Relaxed structures: I41/amd MoB(001) on Fm-3m Cu(111)

5 cells of MoB(001) on 9 of Cu(111), with [1-10] along [1-21]; the film is strained by +3.1% and −0.8% in the plane and −0.7% along its normal. The learned potential PET-MAD placed the film on the substrate, for up to three pairs of terminations. DFT then relaxed up to 6 Å on each side of the interface, with the rest of the substrate held and the rest of the film rigid, and the same atoms of each slab alone.

The interface (30 B, 54 Cu and 30 Mo atoms), relaxed in r2SCAN+rVV10:
114
Lattice="0 4.3716 0 -11.3577 -2.1858 0 0 0 38.4" pbc="T T F"
Cu -10.095 -1.462 7.69
Cu -8.833 0.724 7.69
Cu -6.309 0.724 7.69
Cu -3.785 0.724 7.69
Cu -1.261 0.724 7.69
Cu -7.571 2.909 7.69
Cu -5.047 2.909 7.69
Cu -2.523 2.909 7.69
Cu 0.001 2.909 7.69
Cu -8.834 -0.734 9.717
Cu -6.31 -0.734 9.717
Cu -10.096 1.452 9.717
Cu -7.572 1.452 9.717
Cu -5.048 1.452 9.717
Cu -2.524 1.452 9.717
Cu 0 1.452 9.717
Cu -3.786 3.638 9.717
Cu -1.262 3.638 9.717
Cu -11.353 -2.184 11.75
Cu -10.091 0.002 11.75
Cu -7.567 0.002 11.75
Cu -5.043 0.002 11.75
Cu -2.519 0.002 11.75
Cu -8.829 2.188 11.75
Cu -6.305 2.188 11.75
Cu -3.781 2.188 11.75
Cu -1.257 2.188 11.75
Cu -10.097 -1.459 13.809
Cu -7.571 -1.456 13.787
Cu -11.348 0.725 13.81
Cu -8.825 0.73 13.785
Cu -6.298 0.725 13.81
Cu -3.782 0.732 13.799
Cu -1.256 0.733 13.799
Cu -5.05 2.91 13.81
Cu -2.52 2.921 13.779
Cu -8.84 -0.715 15.827
Cu -7.552 1.471 15.827
Cu -2.516 1.492 15.825
Cu -3.783 3.64 15.828
Cu -1.255 3.646 15.83
Cu -6.332 -0.739 15.861
Cu -10.059 1.444 15.854
Cu -5.024 1.457 15.877
Cu -0.004 1.463 15.879
Cu -2.53 0.05 17.811
Cu -11.294 2.14 17.843
Cu -5.106 -0.049 17.857
Cu -7.664 0.069 17.897
Cu -6.219 2.148 17.947
Cu -8.737 2.255 17.885
Cu -10.166 -0.03 17.965
Cu -3.741 2.208 17.983
Cu -1.282 2.203 17.98
B -9.299 -1.073 19.641
B -7.032 1.109 19.639
B -2.488 1.129 19.616
B -4.763 3.264 19.635
B -0.212 3.262 19.628
Mo -7.032 -1.08 20.186
Mo -9.297 1.108 20.193
Mo -4.766 1.094 20.197
Mo -0.211 1.092 20.193
Mo -2.488 3.299 20.189
Mo -9.301 -1.083 21.97
Mo -7.03 1.104 21.97
Mo -2.484 1.104 21.962
Mo -4.762 3.287 21.969
Mo -0.218 3.288 21.966
B -7.03 -1.082 22.671
B -9.303 1.104 22.669
B -4.759 1.1 22.67
B -0.216 1.1 22.67
B -2.488 3.292 22.668
B -10.44 0.011 23.691
B -5.897 0.01 23.693
B -1.352 0.01 23.691
B -8.164 2.195 23.693
B -3.621 2.195 23.689
Mo -8.17 0.01 24.391
Mo -3.624 0.01 24.388
Mo -10.437 2.196 24.389
Mo -5.891 2.196 24.392
Mo -1.353 2.195 24.391
Mo -10.438 0.01 26.163
Mo -5.894 0.01 26.163
Mo -1.351 0.01 26.163
Mo -8.166 2.196 26.163
Mo -3.623 2.196 26.163
B -8.168 0.009 26.854
B -3.625 0.009 26.854
B -10.44 2.195 26.854
B -5.896 2.195 26.854
B -1.353 2.195 26.854
B -7.033 -1.084 27.929
B -9.305 1.102 27.929
B -4.761 1.102 27.929
B -0.218 1.102 27.929
B -2.49 3.287 27.929
Mo -9.303 -1.084 28.548
Mo -7.031 1.102 28.548
Mo -2.488 1.102 28.548
Mo -4.759 3.287 28.548
Mo -0.216 3.287 28.548
Mo -7.034 -1.081 30.439
Mo -9.305 1.105 30.439
Mo -4.762 1.105 30.439
Mo -0.219 1.105 30.439
Mo -2.49 3.291 30.439
B -9.304 -1.081 30.765
B -7.033 1.105 30.765
B -2.49 1.105 30.765
B -4.761 3.291 30.765
B -0.218 3.291 30.765

The strained slab of I41/amd MoB(001) alone (30 B and 30 Mo atoms), relaxed in r2SCAN+rVV10:
60
Lattice="0 4.3716 0 -11.3577 -2.1858 0 0 0 24" pbc="T T F"
B -9.303 -1.086 6.448
B -7.031 1.1 6.448
B -2.488 1.1 6.448
B -4.76 3.286 6.448
B -0.216 3.286 6.448
Mo -7.031 -1.086 6.86
Mo -9.303 1.1 6.86
Mo -4.76 1.1 6.86
Mo -0.217 1.1 6.86
Mo -2.488 3.286 6.86
Mo -9.303 -1.086 8.7
Mo -7.031 1.1 8.7
Mo -2.488 1.1 8.7
Mo -4.76 3.285 8.7
Mo -0.217 3.285 8.7
B -7.031 -1.086 9.371
B -9.303 1.1 9.371
B -4.76 1.1 9.371
B -0.216 1.1 9.371
B -2.488 3.286 9.371
B -10.438 0.007 10.412
B -5.895 0.007 10.412
B -1.352 0.007 10.412
B -8.167 2.193 10.412
B -3.624 2.193 10.412
Mo -8.167 0.007 11.106
Mo -3.624 0.007 11.106
Mo -10.439 2.193 11.106
Mo -5.895 2.193 11.106
Mo -1.352 2.193 11.106
Mo -10.438 0.007 12.883
Mo -5.895 0.007 12.883
Mo -1.352 0.007 12.883
Mo -8.167 2.193 12.883
Mo -3.623 2.193 12.883
B -8.169 0.006 13.574
B -3.625 0.006 13.574
B -10.44 2.192 13.574
B -5.897 2.192 13.574
B -1.354 2.192 13.574
B -7.034 -1.087 14.649
B -9.305 1.099 14.649
B -4.762 1.099 14.649
B -0.219 1.099 14.649
B -2.49 3.284 14.649
Mo -9.303 -1.087 15.268
Mo -7.032 1.099 15.268
Mo -2.489 1.099 15.268
Mo -4.76 3.285 15.268
Mo -0.217 3.284 15.268
Mo -7.034 -1.083 17.159
Mo -9.306 1.102 17.159
Mo -4.763 1.102 17.159
Mo -0.22 1.102 17.159
Mo -2.491 3.288 17.159
B -9.305 -1.083 17.485
B -7.033 1.102 17.485
B -2.49 1.102 17.485
B -4.762 3.288 17.485
B -0.219 3.288 17.485
